Relaxed structures: R-3m LiPb(10-11) on I-42m Cu2CdSiTe4(103)

11 cells of LiPb(10-11) on 2 of Cu2CdSiTe4(103), with [12-3-4] along [3-1-1]; the film is strained by +1.7% and −3.7% in the plane and +1.5% along its normal. The learned potential PET-MAD placed the film on the substrate, for up to three pairs of terminations. DFT then relaxed up to 6 Å on each side of the interface, with the rest of the substrate held and the rest of the film rigid, and the same atoms of each slab alone.

The interface (14 Cd, 28 Cu, 44 Li, 44 Pb, 14 Si and 56 Te atoms), relaxed in r2SCAN+rVV10:
200
Lattice="3.0596 10.9083 0 -12.2386 0 0 0 0 50.4" pbc="T T F"
Te -4.255 9.745 7.27
Te 1.864 9.745 7.27
Te -10.162 5.225 7.68
Te -4.043 5.225 7.68
Cu -9.074 0.31 8.064
Cu -2.955 0.31 8.064
Cd -5.508 7.434 8.399
Cd 0.612 7.434 8.399
Te -11.035 1.507 8.845
Te -4.915 1.507 8.845
Cu -5.637 4.099 9.143
Cu 0.483 4.099 9.143
Si -9.108 10.191 9.398
Si -2.989 10.191 9.398
Cu -9.462 5.985 10.015
Cu -3.343 5.985 10.015
Te -7.804 8.062 9.962
Te -1.684 8.062 9.962
Te -7.613 4.168 10.651
Te -1.494 4.168 10.651
Cd -9.176 1.815 10.997
Cd -3.056 1.815 10.997
Te -4.464 10.467 11.479
Te 1.655 10.467 11.479
Cu -6.14 8.546 11.843
Cu -0.02 8.546 11.843
Te -4.71 6.438 12.143
Te 1.41 6.438 12.143
Si -6.119 4.405 12.693
Si 0 4.405 12.693
Te -10.834 2.363 13.273
Te -4.714 2.363 13.273
Cu -6.119 0.238 13.52
Cu 0 0.238 13.52
Te -7.524 9.231 13.902
Te -1.405 9.231 13.902
Cd -9.179 6.979 14.346
Cd -3.06 6.979 14.346
Te -7.524 4.727 14.791
Te -1.405 4.727 14.791
Cu -9.179 2.813 15.173
Cu -3.06 2.813 15.173
Te -7.774 0.688 15.42
Te -1.655 0.688 15.42
Si -6.119 9.554 16
Si 0 9.554 16
Te -4.714 7.512 16.579
Te 1.405 7.512 16.579
Cu -6.119 5.387 16.826
Cu 0 5.387 16.826
Te -10.584 3.472 17.208
Te -4.465 3.472 17.208
Cd -6.119 1.22 17.653
Cd 0 1.22 17.653
Te -7.524 9.876 18.098
Te -1.405 9.876 18.098
Cu -9.179 7.962 18.479
Cu -3.06 7.962 18.479
Te -7.774 5.837 18.726
Te -1.655 5.837 18.726
Si -9.179 3.795 19.306
Si -3.06 3.795 19.306
Te -7.774 1.753 19.886
Te -1.655 1.753 19.886
Cu -6.119 10.536 20.133
Cu 0 10.536 20.133
Te -4.465 8.621 20.514
Te 1.655 8.621 20.514
Cd -6.119 6.369 20.959
Cd 0 6.369 20.959
Te -10.584 4.117 21.404
Te -4.465 4.117 21.404
Cu -6.119 2.202 21.786
Cu 0 2.202 21.786
Te -10.834 0.077 22.033
Te -4.714 0.077 22.033
Si -9.179 8.944 22.612
Si -3.06 8.944 22.612
Te -7.774 6.902 23.192
Te -1.655 6.902 23.192
Cu -9.179 4.777 23.439
Cu -3.06 4.777 23.439
Te -7.524 2.862 23.821
Te -1.405 2.862 23.821
Cd -9.226 0.653 24.284
Cd -3.12 0.654 24.296
Te -4.484 9.327 24.684
Te 1.653 9.336 24.692
Cu -6.062 7.373 25.023
Cu 0.105 7.362 24.965
Te -4.724 5.223 25.322
Te 1.407 5.21 25.314
Si -0.012 3.184 25.942
Si -6.184 3.228 25.979
Te -10.837 1.152 26.575
Te -4.747 1.201 26.578
Cu -3.08 9.951 26.721
Cu -9.218 9.947 26.767
Te -1.366 8.075 26.896
Te -7.506 8.06 26.989
Cd -2.96 5.833 27.416
Cd -9.129 5.851 27.439
Cu -2.776 1.63 28.082
Te -7.564 3.581 28.191
Te -1.263 3.65 28.175
Cu -9.063 1.535 28.346
Te -4.696 10.289 28.71
Te 1.403 10.385 28.745
Si -0.369 8.482 29.214
Si -6.326 8.291 29.266
Te -4.505 6.474 29.657
Te 1.485 6.609 29.672
Li -11.111 3.754 29.962
Li -5.876 4.3 30.32
Li -2.971 8.61 30.449
Li -7.375 1.626 30.547
Li -4.055 0.121 30.628
Li -0.041 0.715 30.793
Li -2.606 3.127 30.955
Li -8.18 7.383 31.057
Li -6.26 10.07 31.208
Li -0.694 6.069 31.278
Li 1.423 9.03 31.342
Pb -9.799 1.854 32.257
Pb -5.037 2.495 32.507
Pb -7.844 4.59 32.494
Pb -0.266 3.507 32.689
Pb -2.178 0.706 32.842
Pb -3.127 5.606 32.799
Pb -3.729 10.515 32.757
Pb -5.756 7.58 32.937
Pb -1.123 8.594 32.861
Pb -8.553 9.592 32.953
Pb 1.759 6.515 33.083
Li -7.402 2.156 34.349
Li 0.302 1.21 34.489
Li -2.671 3.097 34.504
Li -10.065 3.893 34.466
Li -5.466 4.931 34.453
Li -6.168 10.261 34.461
Li -4.545 0.25 34.556
Li -0.693 6.008 34.568
Li -8.096 7.002 34.615
Li -3.418 8.078 34.646
Li 1.264 9.135 34.594
Pb -2.176 0.636 36.343
Pb -9.686 1.628 36.343
Pb -4.958 2.62 36.343
Pb -0.229 3.611 36.343
Pb -7.739 4.603 36.343
Pb -3.011 5.595 36.343
Pb 1.718 6.586 36.343
Pb -5.792 7.578 36.343
Pb -1.064 8.57 36.343
Pb -8.574 9.561 36.343
Pb -3.845 10.553 36.343
Li -4.542 0.147 38.13
Li 0.187 1.139 38.13
Li -7.323 2.131 38.13
Li -2.595 3.122 38.13
Li -10.105 4.114 38.13
Li -5.376 5.106 38.13
Li -0.647 6.097 38.13
Li -8.157 7.089 38.13
Li -3.429 8.081 38.13
Li 1.3 9.072 38.13
Li -6.21 10.064 38.13
Pb -2.179 0.647 39.888
Pb -9.689 1.639 39.888
Pb -4.961 2.631 39.888
Pb -0.232 3.622 39.888
Pb -7.742 4.614 39.888
Pb -3.014 5.606 39.888
Pb 1.715 6.597 39.888
Pb -5.795 7.589 39.888
Pb -1.067 8.581 39.888
Pb -8.577 9.572 39.888
Pb -3.848 10.564 39.888
Li -4.544 0.154 41.513
Li 0.185 1.145 41.513
Li -7.325 2.137 41.513
Li -2.597 3.129 41.513
Li -10.107 4.12 41.513
Li -5.378 5.112 41.513
Li -0.65 6.104 41.513
Li -8.16 7.095 41.513
Li -3.431 8.087 41.513
Li 1.297 9.079 41.513
Li -6.213 10.07 41.513
Pb -2.185 0.65 43.282
Pb -9.695 1.642 43.282
Pb -4.967 2.634 43.282
Pb -0.238 3.625 43.282
Pb -7.748 4.617 43.282
Pb -3.02 5.609 43.282
Pb 1.709 6.6 43.282
Pb -5.801 7.592 43.282
Pb -1.073 8.584 43.282
Pb -8.583 9.575 43.282
Pb -3.854 10.567 43.282

The strained slab of R-3m LiPb(10-11) alone (44 Li and 44 Pb atoms), relaxed in r2SCAN+rVV10:
88
Lattice="3.0596 10.9083 0 -12.2386 0 0 0 0 25.6" pbc="T T F"
Li -4.554 0.127 6.565
Li 0.174 1.119 6.565
Li -7.336 2.111 6.565
Li -2.607 3.102 6.565
Li -10.117 4.094 6.565
Li -5.389 5.086 6.565
Li -0.66 6.077 6.565
Li -8.17 7.069 6.565
Li -3.442 8.061 6.565
Li 1.287 9.052 6.565
Li -6.223 10.044 6.565
Pb -2.19 0.624 8.156
Pb -9.7 1.615 8.156
Pb -4.972 2.607 8.156
Pb -0.243 3.599 8.156
Pb -7.753 4.59 8.156
Pb -3.025 5.582 8.156
Pb 1.704 6.574 8.156
Pb -5.806 7.565 8.156
Pb -1.078 8.557 8.156
Pb -8.588 9.549 8.156
Pb -3.859 10.54 8.156
Li -4.554 0.127 9.992
Li 0.174 1.118 9.992
Li -7.336 2.11 9.992
Li -2.607 3.102 9.992
Li -10.117 4.093 9.992
Li -5.389 5.085 9.992
Li -0.66 6.077 9.992
Li -8.17 7.068 9.992
Li -3.442 8.06 9.992
Li 1.287 9.052 9.992
Li -6.223 10.043 9.992
Pb -2.191 0.623 11.852
Pb -9.701 1.615 11.852
Pb -4.973 2.606 11.852
Pb -0.244 3.598 11.852
Pb -7.754 4.59 11.852
Pb -3.026 5.581 11.852
Pb 1.703 6.573 11.852
Pb -5.807 7.565 11.852
Pb -1.079 8.556 11.852
Pb -8.589 9.548 11.852
Pb -3.86 10.54 11.852
Li -4.557 0.134 13.639
Li 0.172 1.125 13.639
Li -7.338 2.117 13.639
Li -2.61 3.109 13.639
Li -10.12 4.1 13.639
Li -5.391 5.092 13.639
Li -0.662 6.084 13.639
Li -8.172 7.075 13.639
Li -3.444 8.067 13.639
Li 1.285 9.059 13.639
Li -6.225 10.05 13.639
Pb -2.194 0.634 15.397
Pb -9.704 1.625 15.397
Pb -4.976 2.617 15.397
Pb -0.247 3.609 15.397
Pb -7.757 4.6 15.397
Pb -3.029 5.592 15.397
Pb 1.7 6.584 15.397
Pb -5.81 7.575 15.397
Pb -1.082 8.567 15.397
Pb -8.592 9.559 15.397
Pb -3.863 10.55 15.397
Li -4.559 0.14 17.021
Li 0.17 1.132 17.021
Li -7.34 2.123 17.021
Li -2.612 3.115 17.021
Li -10.122 4.107 17.021
Li -5.393 5.098 17.021
Li -0.665 6.09 17.021
Li -8.175 7.082 17.021
Li -3.446 8.073 17.021
Li 1.282 9.065 17.021
Li -6.228 10.057 17.021
Pb -2.2 0.637 18.791
Pb -9.71 1.628 18.791
Pb -4.982 2.62 18.791
Pb -0.253 3.612 18.791
Pb -7.763 4.603 18.791
Pb -3.035 5.595 18.791
Pb 1.694 6.587 18.791
Pb -5.816 7.578 18.791
Pb -1.088 8.57 18.791
Pb -8.598 9.562 18.791
Pb -3.869 10.553 18.791

The interface (14 Cd, 28 Cu, 44 Li, 44 Pb, 14 Si and 56 Te atoms), relaxed in r2SCAN+rVV10:
200
Lattice="3.0596 10.9083 0 -12.2386 0 0 0 0 50.4" pbc="T T F"
Te -10.913 1.288 7.223
Te -4.794 1.288 7.223
Te -7.666 8.078 8.02
Te -1.546 8.078 8.02
Si -8.716 10.256 8.343
Si -2.596 10.256 8.343
Te -7.35 4.119 8.85
Te -1.23 4.119 8.85
Cu -8.761 6.166 9.235
Cu -2.642 6.166 9.235
Cd -9.113 1.987 9.314
Cd -2.994 1.987 9.314
Te -4.55 10.469 9.855
Te 1.569 10.469 9.855
Cu -6.269 8.532 10.134
Cu -0.149 8.532 10.134
Te -4.766 6.479 10.499
Te 1.353 6.479 10.499
Si -6.117 4.386 11.021
Si 0.002 4.386 11.021
Te -10.809 2.363 11.588
Te -4.689 2.363 11.588
Cu -6.13 0.261 11.843
Cu -0.011 0.261 11.843
Te -7.55 9.24 12.249
Te -1.43 9.24 12.249
Cd -9.179 6.979 12.681
Cd -3.06 6.979 12.681
Te -7.524 4.727 13.125
Te -1.405 4.727 13.125
Cu -9.179 2.813 13.507
Cu -3.06 2.813 13.507
Te -7.774 0.688 13.754
Te -1.655 0.688 13.754
Si -6.119 9.554 14.334
Si 0 9.554 14.334
Te -4.714 7.512 14.914
Te 1.405 7.512 14.914
Cu -6.119 5.387 15.161
Cu 0 5.387 15.161
Te -10.584 3.472 15.542
Te -4.465 3.472 15.542
Cd -6.119 1.22 15.987
Cd 0 1.22 15.987
Te -7.524 9.876 16.432
Te -1.405 9.876 16.432
Cu -9.179 7.962 16.814
Cu -3.06 7.962 16.814
Te -7.774 5.837 17.061
Te -1.655 5.837 17.061
Si -9.179 3.795 17.64
Si -3.06 3.795 17.64
Te -7.774 1.753 18.22
Te -1.655 1.753 18.22
Cu -6.119 10.536 18.467
Cu 0 10.536 18.467
Te -4.465 8.621 18.849
Te 1.655 8.621 18.849
Cd -6.119 6.369 19.293
Cd 0 6.369 19.293
Te -10.584 4.117 19.738
Te -4.465 4.117 19.738
Cu -6.119 2.202 20.12
Cu 0 2.202 20.12
Te -10.834 0.077 20.367
Te -4.714 0.077 20.367
Si -9.179 8.944 20.947
Si -3.06 8.944 20.947
Te -7.774 6.902 21.526
Te -1.655 6.902 21.526
Cu -9.179 4.777 21.773
Cu -3.06 4.777 21.773
Te -7.524 2.862 22.155
Te -1.405 2.862 22.155
Cd -9.179 0.61 22.6
Cd -3.06 0.61 22.6
Te -4.465 9.266 23.045
Te 1.655 9.266 23.045
Cu -6.119 7.351 23.426
Cu 0 7.351 23.426
Te -4.714 5.227 23.673
Te 1.405 5.227 23.673
Si -6.119 3.185 24.253
Si 0 3.185 24.253
Te -10.8 1.164 24.839
Te -4.69 1.159 24.833
Cu -9.2 9.993 25.084
Cu -3.05 9.953 25.072
Te -1.502 7.937 25.366
Te -7.57 8.025 25.389
Cd -3.03 5.595 25.932
Cd -9.162 5.76 25.873
Te -7.535 3.524 26.323
Te -1.289 3.445 26.51
Cu -9.204 1.6 26.766
Cu -3.13 1.611 26.817
Te -4.699 10.397 26.98
Te 1.408 10.381 27.026
Si 0.027 8.299 27.331
Si -6.212 8.421 27.488
Cu -5.712 4.225 27.902
Te 1.279 6.123 28.065
Te -4.629 6.442 28.218
Cu 0.103 3.681 28.837
Te -4.569 2.245 28.919
Te -9.801 2.471 29.106
Te -7.825 9.048 29.335
Cd -1.536 1.62 29.353
Cd -6.56 0.068 29.527
Te -1.261 8.82 29.453
Cu -9.663 7.312 29.914
Cu -2.758 6.709 30.003
Li -7.227 2.919 30.321
Li 1.456 9.685 30.391
Li -2.379 3.943 30.559
Li -0.131 6.49 30.606
Li -9.318 0.045 30.668
Li -9.831 4.68 30.755
Li -5.084 5.623 30.882
Li -11.645 1.959 31.026
Li -4.164 0.684 31.127
Li -7.573 7.491 31.445
Li -3.147 8.77 31.492
Pb -6.738 0.382 32.631
Pb -1.764 1.133 32.633
Pb 0.07 4.322 32.636
Pb -2.675 6.113 32.638
Pb 2.003 7.252 32.555
Pb -7.353 4.96 32.678
Pb -4.602 3.271 32.769
Pb -9.309 2.337 32.903
Pb -8.232 10.186 32.898
Pb -5.437 8.296 32.987
Pb -0.588 9.239 32.953
Li -4.184 0.865 34.544
Li 0.485 1.855 34.54
Li -2.18 3.776 34.519
Li -9.736 4.9 34.506
Li -0.263 6.689 34.5
Li -7.898 7.583 34.477
Li -4.998 5.713 34.558
Li -3.022 8.726 34.577
Li -6.906 2.78 34.663
Li 1.729 9.678 34.662
Li -5.812 10.774 34.674
Pb -6.52 0.315 36.395
Pb -1.792 1.307 36.395
Pb -9.302 2.299 36.395
Pb -4.573 3.29 36.395
Pb 0.155 4.282 36.395
Pb -7.355 5.274 36.395
Pb -2.626 6.265 36.395
Pb -10.136 7.257 36.395
Pb -5.408 8.249 36.395
Pb -0.679 9.24 36.395
Pb -8.189 10.232 36.395
Li -4.157 0.818 38.182
Li -11.667 1.809 38.182
Li -6.939 2.801 38.182
Li -2.21 3.793 38.182
Li -9.72 4.784 38.182
Li -4.992 5.776 38.182
Li -0.263 6.768 38.182
Li -7.773 7.759 38.182
Li -3.045 8.751 38.182
Li 1.684 9.743 38.182
Li -5.826 10.734 38.182
Pb -6.523 0.326 39.941
Pb -1.795 1.318 39.941
Pb -9.305 2.309 39.941
Pb -4.576 3.301 39.941
Pb 0.152 4.293 39.941
Pb -7.358 5.284 39.941
Pb -2.629 6.276 39.941
Pb -10.139 7.268 39.941
Pb -5.411 8.259 39.941
Pb -0.682 9.251 39.941
Pb -8.192 10.243 39.941
Li -4.16 0.824 41.565
Li -11.67 1.816 41.565
Li -6.941 2.807 41.565
Li -2.213 3.799 41.565
Li -9.723 4.791 41.565
Li -4.994 5.782 41.565
Li -0.266 6.774 41.565
Li -7.776 7.766 41.565
Li -3.047 8.757 41.565
Li 1.682 9.749 41.565
Li -5.828 10.741 41.565
Pb -6.53 0.329 43.334
Pb -1.801 1.321 43.334
Pb -9.311 2.312 43.334
Pb -4.583 3.304 43.334
Pb 0.146 4.296 43.334
Pb -7.364 5.287 43.334
Pb -2.636 6.279 43.334
Pb -10.146 7.271 43.334
Pb -5.417 8.262 43.334
Pb -0.689 9.254 43.334
Pb -8.198 10.246 43.334

The interface (14 Cd, 28 Cu, 44 Li, 44 Pb, 14 Si and 56 Te atoms), relaxed in r2SCAN+rVV10:
200
Lattice="3.0596 10.9083 0 -12.2386 0 0 0 0 50.4" pbc="T T F"
Te -4.255 9.745 6.894
Te 1.864 9.745 6.894
Te -10.162 5.225 7.304
Te -4.043 5.225 7.304
Cu -9.074 0.31 7.688
Cu -2.955 0.31 7.688
Cd -5.508 7.434 8.023
Cd 0.612 7.434 8.023
Te -11.035 1.507 8.469
Te -4.915 1.507 8.469
Cu -5.637 4.099 8.767
Cu 0.483 4.099 8.767
Si -9.108 10.191 9.023
Si -2.989 10.191 9.023
Cu -9.462 5.985 9.639
Cu -3.343 5.985 9.639
Te -7.804 8.062 9.586
Te -1.684 8.062 9.586
Te -7.613 4.168 10.275
Te -1.494 4.168 10.275
Cd -9.176 1.815 10.621
Cd -3.056 1.815 10.621
Te -4.464 10.467 11.102
Te 1.655 10.467 11.102
Cu -6.14 8.546 11.467
Cu -0.02 8.546 11.467
Te -4.71 6.438 11.767
Te 1.41 6.438 11.767
Si -6.119 4.405 12.317
Si 0 4.405 12.317
Te -10.834 2.363 12.897
Te -4.714 2.363 12.897
Cu -6.119 0.238 13.144
Cu 0 0.238 13.144
Te -7.524 9.231 13.526
Te -1.405 9.231 13.526
Cd -9.179 6.979 13.97
Cd -3.06 6.979 13.97
Te -7.524 4.727 14.415
Te -1.405 4.727 14.415
Cu -9.179 2.813 14.797
Cu -3.06 2.813 14.797
Te -7.774 0.688 15.044
Te -1.655 0.688 15.044
Si -6.119 9.554 15.624
Si 0 9.554 15.624
Te -4.714 7.512 16.203
Te 1.405 7.512 16.203
Cu -6.119 5.387 16.45
Cu 0 5.387 16.45
Te -10.584 3.472 16.832
Te -4.465 3.472 16.832
Cd -6.119 1.22 17.277
Cd 0 1.22 17.277
Te -7.524 9.876 17.722
Te -1.405 9.876 17.722
Cu -9.179 7.962 18.104
Cu -3.06 7.962 18.104
Te -7.774 5.837 18.35
Te -1.655 5.837 18.35
Si -9.179 3.795 18.93
Si -3.06 3.795 18.93
Te -7.774 1.753 19.51
Te -1.655 1.753 19.51
Cu -6.119 10.536 19.757
Cu 0 10.536 19.757
Te -4.465 8.621 20.138
Te 1.655 8.621 20.138
Cd -6.119 6.369 20.583
Cd 0 6.369 20.583
Te -10.584 4.117 21.028
Te -4.465 4.117 21.028
Cu -6.119 2.202 21.41
Cu 0 2.202 21.41
Te -10.834 0.077 21.657
Te -4.714 0.077 21.657
Si -9.179 8.944 22.236
Si -3.06 8.944 22.236
Te -7.774 6.902 22.816
Te -1.655 6.902 22.816
Cu -9.179 4.777 23.063
Cu -3.06 4.777 23.063
Te -7.524 2.862 23.445
Te -1.405 2.862 23.445
Cd -9.212 0.64 23.914
Cd -3.09 0.651 23.889
Te -4.491 9.28 24.309
Te 1.609 9.302 24.302
Cu -6.061 7.31 24.662
Cu 0.004 7.352 24.705
Te 1.395 5.225 24.943
Te -4.675 5.202 24.996
Si -6.126 3.179 25.568
Si -0.03 3.206 25.585
Te -4.741 1.102 26.13
Te -10.796 1.201 26.194
Cu -3.073 9.881 26.326
Cu -9.164 10.003 26.251
Te -7.561 8.068 26.574
Te -1.401 8.01 26.733
Cd -8.991 5.703 27.047
Cd -2.976 5.724 27.237
Cu -2.71 1.388 27.542
Te -7.397 3.507 27.758
Te -1.339 3.474 27.767
Cu -8.969 1.536 27.952
Te -4.63 10.297 28.29
Te 1.628 10.29 28.354
Si 0.107 8.3 28.777
Si -6.334 8.455 28.766
Te 1.231 6.026 29.004
Te -5.076 6.257 29.139
Pb -9.225 1.865 30.813
Pb -7.858 9.306 30.967
Pb -2.338 5.408 31.234
Pb -3.242 10.432 31.162
Pb -1.725 0.688 31.344
Pb -4.339 2.566 31.294
Pb -7.184 4.387 31.319
Pb -0.768 8.449 31.318
Pb 0.205 3.312 31.382
Pb -9.506 6.631 31.484
Pb -4.965 7.759 31.773
Li -11.359 0.836 32.986
Li -6.884 1.868 32.974
Li 1.808 9.011 32.989
Li -5.681 10.309 32.969
Li -9.583 3.969 33.14
Li 0.065 6.032 33.092
Li -4.744 5.03 33.178
Li -0.875 10.842 33.195
Li -2.06 3.036 33.3
Li -7.323 6.912 33.314
Li -2.631 7.887 33.383
Pb -4.427 2.442 34.806
Pb -1.492 0.442 34.899
Pb 0.378 3.435 34.88
Pb -7.129 4.368 34.87
Pb -2.346 5.442 34.941
Pb -7.936 9.406 34.882
Pb -3.294 10.397 34.89
Pb -9.09 1.498 34.963
Pb -9.899 6.481 34.969
Pb -5.109 7.474 35.087
Pb -0.36 8.451 35.086
Li -3.903 0.001 36.751
Li -11.413 0.993 36.751
Li -6.684 1.985 36.751
Li -1.956 2.976 36.751
Li -9.466 3.968 36.751
Li -4.737 4.96 36.751
Li -0.009 5.951 36.751
Li -7.519 6.943 36.751
Li -2.79 7.935 36.751
Li 1.938 8.926 36.751
Li -5.572 9.918 36.751
Pb -1.539 0.504 38.538
Pb -9.05 1.496 38.538
Pb -4.321 2.487 38.538
Pb 0.408 3.479 38.538
Pb -7.102 4.471 38.538
Pb -2.374 5.462 38.538
Pb -9.884 6.454 38.538
Pb -5.155 7.446 38.538
Pb -0.427 8.437 38.538
Pb -7.937 9.429 38.538
Pb -3.208 10.421 38.538
Li -3.899 0.017 40.305
Li -11.409 1.008 40.305
Li -6.681 2 40.305
Li -1.952 2.992 40.305
Li -9.462 3.983 40.305
Li -4.734 4.975 40.305
Li -0.005 5.967 40.305
Li -7.515 6.958 40.305
Li -2.787 7.95 40.305
Li 1.942 8.942 40.305
Li -5.568 9.933 40.305
Pb -1.538 0.517 42.078
Pb -9.048 1.509 42.078
Pb -4.32 2.5 42.078
Pb 0.409 3.492 42.078
Pb -7.101 4.484 42.078
Pb -2.373 5.475 42.078
Pb -9.883 6.467 42.078
Pb -5.154 7.459 42.078
Pb -0.425 8.45 42.078
Pb -7.936 9.442 42.078
Pb -3.207 10.434 42.078
Li -3.901 0.021 43.601
Li -11.411 1.012 43.601
Li -6.683 2.004 43.601
Li -1.954 2.996 43.601
Li -9.464 3.987 43.601
Li -4.736 4.979 43.601
Li -0.007 5.971 43.601
Li -7.517 6.962 43.601
Li -2.789 7.954 43.601
Li 1.94 8.946 43.601
Li -5.57 9.937 43.601

The strained slab of R-3m LiPb(10-11) alone (44 Li and 44 Pb atoms), relaxed in r2SCAN+rVV10:
88
Lattice="3.0596 10.9083 0 -12.2386 0 0 0 0 25.6" pbc="T T F"
Pb -1.572 0.305 6.637
Pb -9.046 1.406 6.642
Pb -4.293 2.621 6.64
Pb 0.475 3.651 6.622
Pb -7.081 4.479 6.625
Pb -2.424 5.26 6.62
Pb -9.895 6.286 6.642
Pb -5.149 7.478 6.642
Pb -0.382 8.6 6.637
Pb -7.862 9.574 6.615
Pb -3.271 10.248 6.617
Li -3.963 0.075 8.414
Li -11.452 1.067 8.394
Li -6.66 1.94 8.366
Li -1.885 2.878 8.399
Li -0.066 6.03 8.4
Li -7.533 6.983 8.379
Li -2.741 7.838 8.392
Li 2.013 8.831 8.415
Li -9.422 3.897 8.457
Li -4.753 5.005 8.472
Li -5.567 9.899 8.497
Pb -1.534 0.46 10.108
Pb -9.036 1.471 10.123
Pb -4.314 2.487 10.113
Pb 0.415 3.487 10.117
Pb -7.093 4.455 10.111
Pb -2.358 5.42 10.121
Pb -9.874 6.417 10.114
Pb -5.148 7.433 10.128
Pb -0.416 8.446 10.108
Pb -7.936 9.43 10.123
Pb -3.194 10.386 10.117
Li -11.402 0.981 11.955
Li -6.674 1.973 11.955
Li -1.945 2.965 11.955
Li -9.455 3.956 11.955
Li -4.727 4.948 11.955
Li 0.002 5.94 11.955
Li -7.508 6.931 11.955
Li -2.78 7.923 11.955
Li 1.949 8.915 11.955
Li -5.561 9.906 11.955
Li -0.833 10.898 11.955
Pb -1.529 0.492 13.742
Pb -9.039 1.484 13.742
Pb -4.311 2.475 13.742
Pb 0.418 3.467 13.742
Pb -7.092 4.459 13.742
Pb -2.363 5.45 13.742
Pb -9.873 6.442 13.742
Pb -5.145 7.434 13.742
Pb -0.416 8.425 13.742
Pb -7.926 9.417 13.742
Pb -3.198 10.409 13.742
Li -3.889 0.005 15.509
Li -11.399 0.997 15.509
Li -6.67 1.988 15.509
Li -1.942 2.98 15.509
Li -9.452 3.972 15.509
Li -4.723 4.963 15.509
Li 0.005 5.955 15.509
Li -7.505 6.947 15.509
Li -2.776 7.938 15.509
Li 1.952 8.93 15.509
Li -5.558 9.922 15.509
Pb -1.528 0.505 17.282
Pb -9.038 1.497 17.282
Pb -4.309 2.489 17.282
Pb 0.419 3.48 17.282
Pb -7.091 4.472 17.282
Pb -2.362 5.464 17.282
Pb -9.872 6.455 17.282
Pb -5.144 7.447 17.282
Pb -0.415 8.438 17.282
Pb -7.925 9.43 17.282
Pb -3.196 10.422 17.282
Li -3.891 0.009 18.805
Li -11.401 1 18.805
Li -6.672 1.992 18.805
Li -1.944 2.984 18.805
Li -9.454 3.975 18.805
Li -4.725 4.967 18.805
Li 0.003 5.959 18.805
Li -7.507 6.95 18.805
Li -2.778 7.942 18.805
Li 1.95 8.934 18.805
Li -5.56 9.925 18.805
